Relaxed point defects in TlIn3P2As2 (Cmm2)

Each is one defect in a periodic cell, named by the atoms that it adds and removes. Nearby atoms may have rearranged, and its site needn't be the most stable one. Unless it was free, the lattice is the bulk crystal's, which may come from another functional.

One interstitial P atom (As12In18P13Tl6, charge -1), loosely relaxed in r2SCAN:
49
Lattice="8.548 0 6.0483 8.548 0 -6.0483 4.274 12.8032 0" pbc="T T T"
P 10.763 4.373 -4.635
P 10.604 8.523 -4.626
P 13.878 12.53 -3.993
In 6.499 2.028 -3.243
In 14.458 10.213 -3.165
In 10.598 10.609 -3.164
In 10.687 6.46 -3.141
In 11.032 2.486 -2.989
As 16.746 11.435 -2.383
As 4.386 2.107 -1.656
As 8.701 2.166 -1.732
As 12.81 6.458 -1.564
As 8.445 10.688 -1.604
As 8.601 6.348 -1.54
As 13.069 2.317 -1.398
As 17.044 6.445 -1.449
As 12.576 10.446 -1.392
Tl 17.079 9.108 -0.372
Tl 13.001 12.798 -0.198
In 4.543 0.009 -0.113
In 12.739 0.055 -0.094
Tl 4.384 4.287 -0.078
In 8.585 4.182 -0.029
In 17.135 4.271 0.012
In 4.15 8.44 -0.017
Tl 8.533 8.542 -0.011
Tl 12.924 4.446 0.169
In 12.743 8.407 0.227
P 6.628 0.03 1.362
P 6.304 8.263 1.383
P 14.986 8.489 1.428
P 19.088 12.704 1.364
P 6.494 4.194 1.463
P 10.67 4.226 1.493
P 14.996 12.748 1.462
P 15.098 4.28 1.566
P 10.587 8.445 1.582
P 3.136 0.249 1.995
In 10.625 10.712 2.776
In 6.492 2.08 2.899
In 10.759 2.077 2.898
In 14.857 10.578 2.869
In 6.45 6.253 2.99
In 10.541 6.29 3.013
In 15.046 6.446 2.956
As 8.63 2.159 4.448
As 12.812 6.404 4.367
As 12.7 10.526 4.378
Tl 12.722 12.717 5.861

One interstitial P atom (As12In18P13Tl6, charge -3), relaxed in r2SCAN:
49
Lattice="8.548 0 6.0483 8.548 0 -6.0483 4.274 12.8032 0" pbc="T T T"
P 11.002 12.705 -4.665
P 10.677 4.204 -4.609
P 10.603 8.414 -4.596
In 6.469 1.976 -3.172
In 10.646 2.036 -3.201
In 10.75 10.573 -3.203
In 6.441 6.12 -3.073
In 10.553 6.299 -3.114
In 14.704 10.561 -3.059
As 8.263 11.306 -2.395
As 12.783 6.383 -1.697
As 8.569 2.024 -1.636
As 12.804 2.113 -1.639
As 4.341 2.19 -1.579
As 17.007 10.673 -1.65
As 8.498 6.471 -1.507
As 12.654 10.843 -1.443
Tl 8.517 9.109 -0.276
In 8.588 4.223 -0.167
In 12.725 8.538 -0.152
Tl 0.262 0.007 -0.134
In 13.257 0.003 -0.142
In 8.553 12.761 -0.139
In 17.096 4.22 -0.015
Tl 4.35 4.302 0.033
Tl 12.831 4.296 -0.047
Tl 16.979 8.56 -0.009
In 4.226 8.453 0.091
P 14.725 11.574 0.775
Tl 8.797 0.815 0.908
P 14.977 4.096 1.436
P 10.669 4.312 1.413
P 14.803 8.068 1.364
P 10.674 8.45 1.382
P 10.545 12.676 1.414
P 6.532 4.218 1.452
P 6.379 8.497 1.46
P 6.541 12.677 1.454
P 11.79 0.014 1.93
In 6.34 2.029 2.829
In 14.514 10.118 2.796
In 10.565 10.542 2.823
In 10.737 2.215 2.879
In 6.429 6.37 2.871
In 10.664 6.406 2.878
As 8.552 2.174 4.385
As 12.801 6.409 4.449
As 8.54 6.347 4.451
As 12.639 10.535 4.52

One interstitial P atom (As12In18P13Tl6, charge +2, atomic moments summing to 0.5 μB), loosely relaxed in r2SCAN:
49
Lattice="8.548 0 6.0483 8.548 0 -6.0483 4.274 12.8032 0" pbc="T T T"
P 10.654 4.338 -4.622
P 10.735 8.564 -4.617
In 6.4 2.144 -3.153
In 10.666 6.444 -3.161
In 10.673 10.668 -3.157
In 10.575 2.295 -3.122
In 14.847 10.535 -3.126
As 12.833 2.041 -1.654
As 17.102 10.761 -1.654
As 4.272 2.147 -1.634
As 8.487 2.17 -1.579
As 8.542 6.391 -1.635
As 12.819 6.408 -1.645
As 12.76 10.609 -1.584
As 8.544 10.652 -1.634
In 8.557 12.801 -0.174
In 8.544 4.299 -0.056
In 17.11 4.307 -0.05
In 4.274 8.503 -0.065
Tl 4.271 4.275 -0.026
Tl 8.525 8.522 -0.029
In 12.804 8.488 -0.036
Tl 12.764 12.789 0.003
Tl 0.091 0.009 0.056
Tl 12.824 4.387 0.07
Tl 17.082 8.423 0.065
In 17.096 12.801 0.152
P 10.63 4.234 1.439
P 6.448 4.316 1.416
P 15.021 4.257 1.44
P 6.36 8.491 1.425
P 10.699 8.458 1.417
P 14.962 0.005 1.499
P 14.893 8.537 1.45
P 14.937 12.792 1.49
P 10.474 12.789 1.644
P 2.385 0.015 1.657
In 10.686 2.126 2.895
In 6.54 2.279 2.918
In 6.411 6.4 2.893
In 10.7 6.36 2.887
In 14.958 6.393 2.886
In 10.809 10.497 2.923
In 14.955 10.654 2.9
P 4.305 0.002 3.027
As 8.55 6.396 4.403
As 12.824 6.404 4.412
As 8.605 2.177 4.471
As 12.877 10.64 4.477

One interstitial P atom (As12In18P13Tl6, charge -2, atomic moments summing to 0.5 μB), loosely relaxed in r2SCAN:
49
Lattice="8.548 0 6.0483 8.548 0 -6.0483 4.274 12.8032 0" pbc="T T T"
P 11.023 12.719 -4.666
P 10.655 4.181 -4.603
P 10.614 8.408 -4.574
In 6.456 1.976 -3.176
In 10.694 2.027 -3.187
In 10.71 10.585 -3.223
In 6.453 6.093 -3.079
In 10.548 6.281 -3.109
In 14.734 10.583 -3.052
As 8.242 11.33 -2.373
As 8.576 2.15 -1.654
As 12.79 6.413 -1.713
As 12.832 2.154 -1.626
As 17.003 10.694 -1.594
As 4.377 2.218 -1.546
As 8.494 6.492 -1.508
As 12.641 10.792 -1.469
Tl 8.488 9.136 -0.27
Tl 0.275 0.004 -0.157
In 13.28 0.054 -0.134
In 17.117 4.2 -0.069
In 8.584 4.288 -0.112
In 12.715 8.521 -0.102
In 8.554 12.786 -0.138
Tl 12.861 4.346 -0.047
Tl 4.319 4.353 0.047
Tl 16.988 8.557 0.017
In 4.228 8.441 0.104
Tl 8.613 0.439 0.491
P 14.782 11.532 0.808
P 15.014 4.08 1.416
P 10.686 4.284 1.408
P 14.808 8.069 1.383
P 10.628 8.441 1.382
P 6.513 4.232 1.452
P 6.374 8.515 1.48
P 6.539 12.692 1.454
P 10.495 12.685 1.5
P 11.782 0.067 1.937
In 6.348 2.071 2.839
In 10.806 2.233 2.91
In 6.448 6.376 2.881
In 10.655 6.385 2.882
In 14.509 10.094 2.853
In 10.546 10.498 2.868
As 8.582 2.137 4.317
As 12.805 6.419 4.431
As 8.551 6.354 4.458
As 12.62 10.524 4.538

One interstitial As atom (As13In18P12Tl6, charge +1), relaxed in r2SCAN:
49
Lattice="8.548 0 6.0483 8.548 0 -6.0483 4.274 12.8032 0" pbc="T T T"
P 10.712 4.259 -4.653
P 10.774 8.644 -4.731
In 10.75 1.988 -3.376
In 10.776 6.524 -3.368
In 6.29 2.166 -3.337
In 10.7 10.673 -3.172
In 14.963 10.672 -3.158
In 14.902 6.423 -3.006
As 8.522 6.445 -1.966
As 8.513 2.083 -1.945
As 17.095 10.722 -1.65
As 12.704 2.07 -1.603
As 4.413 6.488 -1.557
As 12.719 6.501 -1.587
As 8.579 10.549 -1.636
As 12.82 10.754 -1.624
As 4.406 1.983 -1.538
As 9.494 4.261 -1.454
Tl 4.286 4.242 -0.136
Tl 12.628 4.28 -0.082
In 12.793 8.641 -0.055
Tl 17.089 8.583 -0.067
Tl 8.558 0.124 0.002
In 17.132 4.264 -0.026
Tl 8.54 8.375 -0.009
In 4.396 8.606 -0.019
In 8.644 12.631 -0.032
In 17.07 12.778 -0.032
In 8.632 4.254 0.926
P 14.92 4.267 1.293
P 6.464 12.676 1.299
P 14.913 8.578 1.377
P 19.176 12.776 1.41
P 10.728 0.013 1.474
P 6.414 8.498 1.521
P 10.717 8.515 1.452
P 10.682 12.796 1.494
P 6.275 4.259 1.654
P 10.928 4.255 1.929
In 14.849 6.386 2.689
In 10.695 10.64 2.892
In 14.987 10.66 2.872
In 6.334 2.074 3.012
In 10.771 1.981 3.11
In 10.78 6.541 3.084
As 12.855 10.625 4.38
As 8.531 2.145 4.46
As 8.56 6.389 4.471
Tl 12.774 12.758 5.971

One interstitial As atom (As13In18P12Tl6, charge +3), loosely relaxed in r2SCAN:
49
Lattice="8.548 0 6.0483 8.548 0 -6.0483 4.274 12.8032 0" pbc="T T T"
P 10.664 4.324 -4.605
P 10.733 8.54 -4.585
P 6.41 0.004 -4.523
In 6.398 2.157 -3.142
In 10.57 2.261 -3.135
In 10.677 6.418 -3.13
In 14.852 10.542 -3.15
In 10.677 10.65 -3.149
As 12.827 2.105 -1.61
As 4.271 2.168 -1.633
As 8.486 2.2 -1.562
As 8.547 6.381 -1.618
As 12.826 6.423 -1.623
As 8.553 10.632 -1.633
As 12.773 10.594 -1.58
As 17.095 10.695 -1.609
In 4.274 -0.001 -0.224
Tl 12.931 12.791 -0.11
Tl 4.271 4.291 -0.016
In 8.551 4.319 -0.01
In 17.108 4.314 -0.005
In 4.272 8.479 -0.01
Tl 8.539 8.507 -0.019
In 12.811 8.486 -0.002
Tl 12.823 4.421 0.097
Tl 17.087 8.381 0.099
In 17.1 12.801 0.125
P 6.443 4.317 1.433
P 6.376 8.484 1.436
P 10.701 8.476 1.436
P 2.24 0.001 1.494
P 10.635 4.262 1.468
P 15.016 4.265 1.464
P 14.899 8.534 1.47
P 10.576 12.798 1.5
P 14.958 12.797 1.515
As 4.275 -0.001 2.946
In 10.697 2.146 2.897
In 6.523 2.262 2.9
In 6.413 6.398 2.915
In 10.696 6.387 2.919
In 14.96 6.397 2.915
In 10.803 10.532 2.916
In 14.978 10.648 2.903
As 8.549 6.381 4.425
As 12.824 6.417 4.432
As 8.602 2.207 4.464
As 12.891 10.595 4.482
Tl 8.43 0.005 5.936

One interstitial As atom (As13In18P12Tl6, charge -1), loosely relaxed in r2SCAN:
49
Lattice="8.548 0 6.0483 8.548 0 -6.0483 4.274 12.8032 0" pbc="T T T"
P 10.591 4.281 -4.557
P 10.815 8.613 -4.574
In 6.439 2.12 -3.15
In 10.647 2.135 -3.151
In 10.698 6.442 -3.206
In 10.795 10.823 -3.194
In 15.115 10.772 -3.09
As 12.855 2.15 -1.708
As 8.504 6.391 -1.698
As 4.303 2.102 -1.592
As 8.55 2.191 -1.587
As 12.781 6.399 -1.636
As 12.886 10.632 -1.604
As 17.319 10.766 -1.636
As 8.768 10.828 -1.475
Tl 8.269 8.55 -0.164
In 12.926 0.095 -0.051
Tl 12.771 4.219 -0.051
In 4.277 8.484 -0.101
In 12.393 8.468 -0.104
Tl 17.309 8.491 -0.075
In 17.062 4.243 -0.018
In 8.543 4.322 -0.043
Tl 12.926 12.8 -0.019
In 4.331 0.097 0.148
Tl 4.235 4.137 0.101
As 15.191 9.71 0.775
P 15.032 0.079 1.382
P 10.815 0.428 1.41
P 14.932 4.229 1.432
P 10.637 4.433 1.438
P 10.354 8.604 1.383
P 2.148 0.031 1.454
P 6.514 0.15 1.482
P 6.46 4.364 1.472
P 6.29 8.64 1.472
P 13.863 8.302 2.01
In 10.781 10.747 2.752
In 6.387 6.511 2.895
In 10.644 6.543 2.872
In 15.434 11.21 2.883
In 6.561 2.265 2.961
In 10.658 2.418 2.989
In 14.8 6.18 3.038
As 13.172 9.935 3.695
As 8.526 6.357 4.43
As 8.608 2.095 4.56
As 12.664 6.261 4.56
Tl 12.877 12.257 5.708

One interstitial As atom (As13In18P12Tl6, charge -3), relaxed in r2SCAN:
49
Lattice="8.548 0 6.0483 8.548 0 -6.0483 4.274 12.8032 0" pbc="T T T"
P 10.998 12.693 -4.674
P 10.674 4.199 -4.6
P 10.599 8.407 -4.598
In 6.453 1.966 -3.181
In 10.645 2.026 -3.196
In 10.734 10.567 -3.212
In 6.438 6.121 -3.073
In 10.547 6.295 -3.111
In 14.709 10.543 -3.069
As 8.262 11.337 -2.395
As 8.557 2.022 -1.651
As 12.783 6.366 -1.7
As 17.028 10.653 -1.675
As 12.796 2.101 -1.628
As 4.354 2.207 -1.552
As 8.493 6.466 -1.505
As 12.648 10.818 -1.463
Tl 8.51 9.106 -0.291
In 8.58 4.215 -0.168
In 12.728 8.52 -0.16
Tl 4.542 12.797 -0.128
In 8.561 12.769 -0.126
In 17.519 12.781 -0.146
In 17.092 4.215 0
Tl 12.828 4.287 -0.042
Tl 16.984 8.545 -0.024
Tl 4.352 4.32 0.056
In 4.225 8.451 0.091
As 14.692 11.598 0.675
Tl 8.782 0.912 0.935
P 14.971 4.094 1.442
P 10.668 4.319 1.413
P 14.811 8.069 1.362
P 10.674 8.443 1.365
P 10.556 12.674 1.413
P 6.534 4.214 1.464
P 6.381 8.483 1.451
P 6.547 12.668 1.459
P 11.825 0.098 1.979
In 6.331 2.022 2.838
In 14.536 10.122 2.797
In 10.589 10.531 2.804
In 10.743 2.263 2.929
In 6.431 6.366 2.874
In 10.663 6.412 2.875
As 8.543 2.168 4.405
As 12.798 6.409 4.449
As 8.542 6.331 4.45
As 12.651 10.529 4.515

One interstitial As atom (As13In18P12Tl6, charge +2, atomic moments summing to 0.6 μB), loosely relaxed in r2SCAN:
49
Lattice="8.548 0 6.0483 8.548 0 -6.0483 4.274 12.8032 0" pbc="T T T"
P 10.658 4.333 -4.621
P 10.735 8.553 -4.602
In 6.398 2.142 -3.152
In 10.674 6.432 -3.151
In 10.67 10.667 -3.155
In 10.584 2.282 -3.133
In 14.859 10.542 -3.136
As 12.856 0.002 -2.998
As 4.272 2.144 -1.629
As 12.828 2.136 -1.599
As 8.496 2.184 -1.59
As 8.548 6.387 -1.63
As 12.824 6.421 -1.636
As 12.771 10.606 -1.595
As 8.543 10.655 -1.63
As 17.104 10.667 -1.598
In 8.556 12.8 -0.162
In 4.271 8.502 -0.053
Tl 12.82 12.796 -0.05
Tl 0.031 0.003 -0.001
Tl 4.271 4.278 -0.031
In 8.548 4.3 -0.045
In 17.107 4.297 -0.038
Tl 8.527 8.52 -0.034
In 12.808 8.498 -0.028
Tl 12.825 4.43 0.104
Tl 17.078 8.38 0.098
In 17.097 12.801 0.138
P 6.443 4.314 1.415
P 6.365 8.492 1.424
P 10.697 8.463 1.416
P 14.956 0.004 1.495
P 10.628 4.246 1.456
P 15.023 4.264 1.457
P 14.889 8.53 1.467
P 14.945 12.794 1.485
P 2.273 0.015 1.571
P 10.583 12.786 1.558
In 10.689 2.127 2.896
In 6.53 2.27 2.908
In 6.411 6.399 2.894
In 10.693 6.374 2.899
In 14.958 6.394 2.907
In 10.801 10.507 2.911
In 14.958 10.657 2.9
As 8.544 6.382 4.413
As 12.819 6.41 4.419
As 8.596 2.182 4.46
As 12.868 10.627 4.466

One interstitial As atom (As13In18P12Tl6, charge -2, atomic moments summing to 0.5 μB), loosely relaxed in r2SCAN:
49
Lattice="8.548 0 6.0483 8.548 0 -6.0483 4.274 12.8032 0" pbc="T T T"
P 11.032 12.705 -4.67
P 10.652 4.174 -4.599
P 10.616 8.4 -4.573
In 6.437 1.965 -3.185
In 10.679 2.018 -3.183
In 10.712 10.576 -3.222
In 6.446 6.093 -3.084
In 10.54 6.275 -3.109
In 14.729 10.568 -3.061
As 8.247 11.343 -2.37
As 8.556 2.148 -1.663
As 12.786 6.402 -1.718
As 12.812 2.143 -1.613
As 17.018 10.678 -1.616
As 4.373 2.232 -1.536
As 8.485 6.489 -1.511
As 12.642 10.799 -1.465
Tl 8.492 9.13 -0.28
Tl 4.559 12.797 -0.16
In 13.29 0.034 -0.139
In 17.11 4.195 -0.059
In 8.574 4.282 -0.12
In 12.72 8.514 -0.115
In 8.557 12.795 -0.133
Tl 12.856 4.341 -0.047
Tl 17.005 8.539 0.002
Tl 4.324 4.36 0.064
In 4.229 8.436 0.103
Tl 8.62 0.598 0.599
As 14.757 11.546 0.709
P 15.005 4.075 1.417
P 10.679 4.285 1.403
P 14.819 8.067 1.376
P 10.634 8.434 1.371
P 6.514 4.225 1.464
P 6.379 8.501 1.471
P 6.545 12.684 1.454
P 10.497 12.685 1.497
P 11.837 0.125 1.979
In 6.325 2.063 2.852
In 10.793 2.256 2.931
In 6.446 6.37 2.882
In 10.656 6.383 2.875
In 14.53 10.09 2.856
In 10.566 10.491 2.85
As 8.568 2.133 4.329
As 12.801 6.413 4.43
As 8.552 6.34 4.454
As 12.631 10.516 4.533

One interstitial Tl atom (As12In18P12Tl7, charge +3), relaxed in r2SCAN:
49
Lattice="8.548 0 6.0483 8.548 0 -6.0483 4.274 12.8032 0" pbc="T T T"
P 10.654 4.329 -4.615
P 10.74 8.538 -4.569
P 6.41 0.005 -4.535
In 14.841 10.538 -3.15
In 6.394 2.158 -3.148
In 10.567 2.272 -3.149
In 10.676 6.41 -3.124
In 10.661 10.657 -3.145
As 4.276 2.172 -1.626
As 8.493 2.208 -1.582
As 12.822 2.207 -1.556
As 8.551 6.374 -1.611
As 12.827 6.444 -1.633
As 8.545 10.631 -1.626
As 12.765 10.607 -1.58
As 17.096 10.594 -1.553
In 4.273 0 -0.214
Tl 8.708 0.006 -0.141
Tl 4.263 4.3 -0.02
In 8.55 4.311 -0.01
In 17.091 4.291 -0.009
In 4.271 8.49 -0.009
Tl 8.55 8.498 -0.023
In 12.825 8.508 -0.01
In 12.822 0 0.131
Tl 12.818 4.486 0.138
Tl 17.096 8.308 0.14
P 2.134 0.009 1.432
P 6.435 4.314 1.423
P 6.385 8.487 1.426
P 10.712 8.47 1.431
P 10.695 12.79 1.423
P 10.627 4.264 1.481
P 15.012 4.281 1.479
P 14.903 8.519 1.479
P 14.963 12.797 1.513
In 10.708 2.145 2.903
In 6.535 2.26 2.891
In 6.41 6.399 2.901
In 10.694 6.392 2.925
In 14.958 6.399 2.94
In 10.806 10.524 2.898
In 14.978 10.642 2.898
Tl 8.558 12.8 2.984
As 8.542 6.355 4.415
As 12.818 6.426 4.439
As 8.606 2.191 4.471
As 12.88 10.594 4.468
Tl 12.668 12.79 5.912

One interstitial Tl atom (As12In18P12Tl7, charge +1), relaxed in r2SCAN:
49
Lattice="8.548 0 6.0483 8.548 0 -6.0483 4.274 12.8032 0" pbc="T T T"
P 10.668 4.426 -4.746
P 10.705 8.559 -4.614
P 6.535 0.012 -4.485
In 10.684 2.383 -3.307
In 14.954 10.423 -3.314
In 10.694 6.448 -3.171
In 6.417 2.19 -3.132
In 10.686 10.646 -3.127
As 8.56 6.332 -1.652
As 4.266 2.086 -1.633
As 8.535 2.204 -1.593
As 12.802 2.158 -1.567
As 12.814 6.443 -1.625
As 12.803 10.597 -1.591
As 8.535 10.707 -1.625
As 17.072 10.651 -1.575
Tl 10.574 -0.001 -1.533
Tl 4.312 4.282 -0.129
In 17.052 4.299 -0.071
In 4.226 8.511 -0.077
Tl 8.59 8.503 -0.123
In 8.553 4.288 0.007
Tl 12.795 4.317 -0.002
In 12.831 8.506 0.008
Tl 17.065 8.497 -0.007
In 8.46 12.8 -0.041
In 13.045 0.001 0.125
Tl 12.415 12.795 0.191
P 6.384 8.377 1.298
P 6.413 4.251 1.426
P 14.981 4.285 1.44
P 10.691 8.52 1.432
P 14.966 12.801 1.448
P 2.116 0.002 1.452
P 10.643 4.273 1.47
P 14.925 8.527 1.473
P 10.372 12.795 1.67
In 10.673 2.132 2.882
In 6.382 6.36 2.874
In 10.646 6.4 2.882
In 14.96 6.402 2.892
In 14.947 10.668 2.884
In 6.372 2.203 2.958
In 10.646 10.576 2.951
As 8.54 2.175 4.425
As 8.509 6.391 4.402
As 12.801 6.438 4.372
As 12.812 10.634 4.422
Tl 8.563 0.001 5.962

One interstitial Tl atom (As12In18P12Tl7, charge +2, atomic moments summing to 0.6 μB), relaxed in r2SCAN:
49
Lattice="8.548 0 6.0483 8.548 0 -6.0483 4.274 12.8032 0" pbc="T T T"
P 10.664 4.425 -4.742
P 10.704 8.567 -4.607
P 6.536 0.013 -4.5
In 10.679 2.382 -3.324
In 14.965 10.424 -3.333
In 10.687 6.45 -3.164
In 6.406 2.181 -3.14
In 10.682 10.656 -3.132
As 4.263 2.089 -1.628
As 12.772 2.139 -1.572
As 8.545 2.181 -1.594
As 8.553 6.321 -1.65
As 12.814 6.447 -1.629
As 12.831 10.618 -1.596
As 8.534 10.702 -1.625
As 17.055 10.668 -1.577
Tl 14.836 12.801 -1.525
Tl 4.314 4.285 -0.125
In 17.047 4.303 -0.071
In 4.224 8.516 -0.069
Tl 8.597 8.495 -0.126
In 8.558 4.283 0.014
Tl 12.786 4.324 0.005
In 12.843 8.507 0.017
Tl 17.063 8.493 0
In 8.457 12.798 -0.048
In 17.309 12.801 0.136
Tl 8.155 -0.001 0.213
P 6.388 8.379 1.301
P 6.413 4.245 1.429
P 14.977 4.275 1.439
P 10.695 8.527 1.428
P 14.964 12.802 1.442
P 2.113 0.002 1.465
P 10.644 4.281 1.472
P 14.93 8.515 1.476
P 10.374 12.794 1.656
In 10.677 2.147 2.878
In 6.388 6.358 2.88
In 10.657 6.41 2.886
In 14.953 6.39 2.897
In 10.651 10.578 2.948
In 14.95 10.652 2.877
In 6.372 2.199 2.956
As 8.543 2.181 4.421
As 8.519 6.396 4.4
As 12.802 6.443 4.384
As 12.816 10.632 4.419
Tl 8.561 0.003 5.947

One interstitial In atom (As12In19P12Tl6, charge +3), relaxed in r2SCAN:
49
Lattice="8.548 0 6.0483 8.548 0 -6.0483 4.274 12.8032 0" pbc="T T T"
P 10.651 4.303 -4.625
P 10.741 8.516 -4.595
In 6.39 2.135 -3.165
In 10.568 2.243 -3.16
In 14.845 10.517 -3.156
In 10.664 10.627 -3.162
In 10.669 6.392 -3.142
As 12.823 6.416 -1.653
As 4.276 2.152 -1.638
As 8.49 2.182 -1.598
As 12.823 2.152 -1.592
As 8.547 6.361 -1.624
As 8.547 10.609 -1.642
As 12.765 10.585 -1.593
As 17.1 10.606 -1.592
In 8.548 12.781 -0.232
Tl 12.972 12.787 -0.145
Tl 4.265 4.282 -0.026
In 8.551 4.291 -0.033
In 17.096 4.275 -0.032
In 4.275 8.468 -0.032
Tl 8.546 8.484 -0.027
In 12.821 8.478 -0.031
Tl 12.817 4.452 0.11
Tl 17.094 8.31 0.11
In 17.099 12.782 0.098
P 6.439 4.288 1.411
P 10.714 8.448 1.418
P 6.38 8.467 1.418
P 6.441 12.785 1.44
P 10.66 12.768 1.434
P 10.627 4.239 1.459
P 15.013 4.253 1.454
P 14.902 8.495 1.457
P 14.97 12.773 1.496
P 19.226 12.783 1.499
In 10.712 2.12 2.885
In 6.529 2.235 2.882
In 6.413 6.374 2.888
In 10.696 6.363 2.907
In 14.959 6.372 2.917
In 10.805 10.503 2.888
In 14.981 10.615 2.879
In 8.554 12.781 2.95
As 8.546 6.341 4.399
As 12.821 6.4 4.422
As 8.608 2.17 4.451
As 12.884 10.578 4.452
Tl 12.674 12.775 5.907

One interstitial In atom (As12In19P12Tl6, charge +1), loosely relaxed in r2SCAN:
49
Lattice="8.548 0 6.0483 8.548 0 -6.0483 4.274 12.8032 0" pbc="T T T"
P 10.71 4.471 -4.789
P 10.74 8.59 -4.597
P 10.669 0.003 -4.466
P 6.607 0.013 -4.441
In 10.698 2.45 -3.325
In 14.976 10.358 -3.329
In 10.731 6.458 -3.181
In 6.479 2.177 -3.089
In 10.753 10.663 -3.075
As 8.597 6.293 -1.658
As 4.287 2.049 -1.624
As 8.64 2.143 -1.579
As 12.841 6.447 -1.612
As 8.554 10.727 -1.611
As 12.919 10.651 -1.573
In 10.567 0.002 -1.482
As 12.741 2.114 -1.53
As 17.026 10.702 -1.539
Tl 4.353 4.274 -0.156
Tl 8.623 8.486 -0.154
In 17.08 4.309 -0.086
In 4.25 8.516 -0.084
Tl 0.08 0.004 -0.044
In 8.594 4.251 0.02
Tl 12.806 4.304 0.016
In 12.871 8.529 0.02
Tl 17.077 8.533 0.021
In 8.437 12.794 0.029
In 13.121 0 0.181
Tl 12.339 12.799 0.255
P 6.417 8.33 1.261
P 10.728 0 1.355
P 6.436 4.216 1.435
P 15.015 4.26 1.449
P 10.709 8.541 1.434
P 10.666 4.283 1.498
P 14.95 8.52 1.502
P 10.297 12.786 1.772
In 10.699 2.111 2.859
In 6.403 6.341 2.868
In 10.659 6.42 2.891
In 14.989 6.382 2.894
In 14.974 10.692 2.86
In 6.347 2.191 3.013
In 10.63 10.572 3.004
As 8.564 2.162 4.43
As 8.522 6.423 4.412
As 12.825 6.441 4.363
As 12.84 10.654 4.427

One interstitial In atom (As12In19P12Tl6, charge +2, atomic moments summing to 0.6 μB), relaxed in r2SCAN:
49
Lattice="8.548 0 6.0483 8.548 0 -6.0483 4.274 12.8032 0" pbc="T T T"
P 10.66 4.301 -4.631
P 10.742 8.507 -4.585
In 6.408 2.129 -3.16
In 10.591 2.233 -3.166
In 14.863 10.524 -3.17
In 10.68 10.629 -3.164
In 10.69 6.388 -3.137
As 4.276 2.144 -1.648
As 8.514 2.175 -1.6
As 12.826 2.176 -1.569
As 8.552 6.354 -1.631
As 12.832 6.413 -1.627
As 8.549 10.617 -1.648
As 12.787 10.594 -1.607
As 17.097 10.578 -1.569
In 8.549 12.782 -0.219
Tl 12.921 12.785 -0.112
Tl 4.265 4.279 -0.041
In 8.553 4.284 -0.033
In 17.097 4.264 -0.035
In 4.268 8.472 -0.032
Tl 8.545 8.484 -0.042
In 12.821 8.49 -0.033
Tl 12.824 4.395 0.095
Tl 17.084 8.363 0.098
In 17.101 12.779 0.092
P 6.435 4.294 1.407
P 6.382 8.461 1.411
P 10.705 8.453 1.411
P 6.417 12.783 1.412
P 10.681 12.772 1.413
P 10.625 4.248 1.467
P 15.022 4.253 1.465
P 14.891 8.499 1.471
P 14.972 12.774 1.488
P 19.224 12.782 1.495
In 10.697 2.119 2.881
In 6.511 2.23 2.874
In 6.414 6.375 2.9
In 10.677 6.369 2.91
In 14.959 6.372 2.914
In 10.785 10.514 2.885
In 14.967 10.625 2.886
In 8.551 12.779 2.957
As 8.587 2.161 4.437
As 8.54 6.344 4.424
As 12.816 6.404 4.416
As 12.864 10.582 4.448
Tl 12.721 12.774 5.937

P in place of one Tl atom (As12In18P13Tl5, charge +2), loosely relaxed in r2SCAN:
48
Lattice="8.548 0 6.0483 8.548 0 -6.0483 4.274 12.8032 0" pbc="T T T"
P 10.68 4.276 -4.615
P 10.686 8.525 -4.618
In 6.498 2.16 -3.198
In 10.587 2.155 -3.204
In 10.781 10.646 -3.207
In 14.867 10.64 -3.198
In 10.683 6.402 -3.139
As 12.743 2.087 -1.652
As 8.626 10.715 -1.653
As 4.341 2.119 -1.646
As 8.545 2.178 -1.577
As 8.564 6.37 -1.582
As 12.804 6.431 -1.583
As 12.821 10.622 -1.577
As 17.024 10.682 -1.646
In 4.242 0.013 -0.097
In 17.126 12.789 -0.095
In 17.082 4.24 0.045
Tl 4.337 4.288 -0.016
In 8.546 4.282 0.023
Tl 12.737 4.251 -0.016
Tl 8.627 8.55 -0.017
In 12.821 8.517 0.023
Tl 17.026 8.509 -0.018
In 4.286 8.559 0.046
Tl 12.818 12.801 -0.033
P 6.137 12.801 1.247
P 15.228 0.002 1.253
P 14.946 4.286 1.446
P 6.422 8.514 1.448
P 10.757 0.001 1.451
P 6.47 4.229 1.532
P 10.61 4.235 1.547
P 10.756 8.566 1.547
P 14.896 8.569 1.531
P 10.609 12.8 1.454
In 6.398 6.39 2.931
In 14.968 6.409 2.932
In 14.995 10.729 2.947
In 6.376 2.071 2.951
In 10.713 2.07 2.954
In 10.683 6.4 2.955
In 10.653 10.729 2.954
As 8.529 6.318 4.462
As 12.837 6.481 4.463
As 8.543 1.934 4.623
As 12.829 10.862 4.618
P 12.824 12.798 6.024

P in place of one Tl atom (As12In18P13Tl5, charge +1, atomic moments summing to 0.5 μB), loosely relaxed in r2SCAN:
48
Lattice="8.548 0 6.0483 8.548 0 -6.0483 4.274 12.8032 0" pbc="T T T"
P 10.673 4.274 -4.609
P 10.691 8.531 -4.614
In 6.482 2.139 -3.19
In 10.61 2.146 -3.193
In 10.753 10.657 -3.194
In 14.882 10.661 -3.19
In 10.683 6.404 -3.142
As 4.329 2.105 -1.637
As 12.763 2.085 -1.64
As 8.547 2.174 -1.582
As 8.559 6.367 -1.588
As 12.809 6.436 -1.591
As 12.818 10.626 -1.583
As 8.604 10.713 -1.638
As 17.039 10.697 -1.638
In 4.23 0.008 -0.063
In 17.137 12.792 -0.059
In 17.089 4.241 0.018
Tl 4.323 4.276 -0.023
In 8.546 4.276 0.017
Tl 12.76 4.253 -0.022
Tl 8.599 8.55 -0.018
In 12.821 8.523 0.018
Tl 17.037 8.52 -0.029
In 4.279 8.557 0.015
Tl 12.816 12.8 -0.024
P 1.913 0.006 1.301
P 19.45 12.797 1.311
P 14.963 4.276 1.448
P 10.748 -0.001 1.461
P 6.463 4.238 1.518
P 10.624 4.238 1.525
P 6.402 8.524 1.452
P 10.742 8.563 1.525
P 14.905 8.56 1.516
P 10.614 12.8 1.465
In 6.403 6.396 2.923
In 10.685 6.4 2.935
In 14.965 6.401 2.922
In 14.972 10.71 2.948
In 6.4 2.087 2.954
In 10.701 2.086 2.95
In 10.671 10.712 2.954
As 8.537 6.333 4.453
As 12.833 6.463 4.456
As 8.557 1.993 4.583
As 12.825 10.806 4.58
P 12.827 12.802 6.042
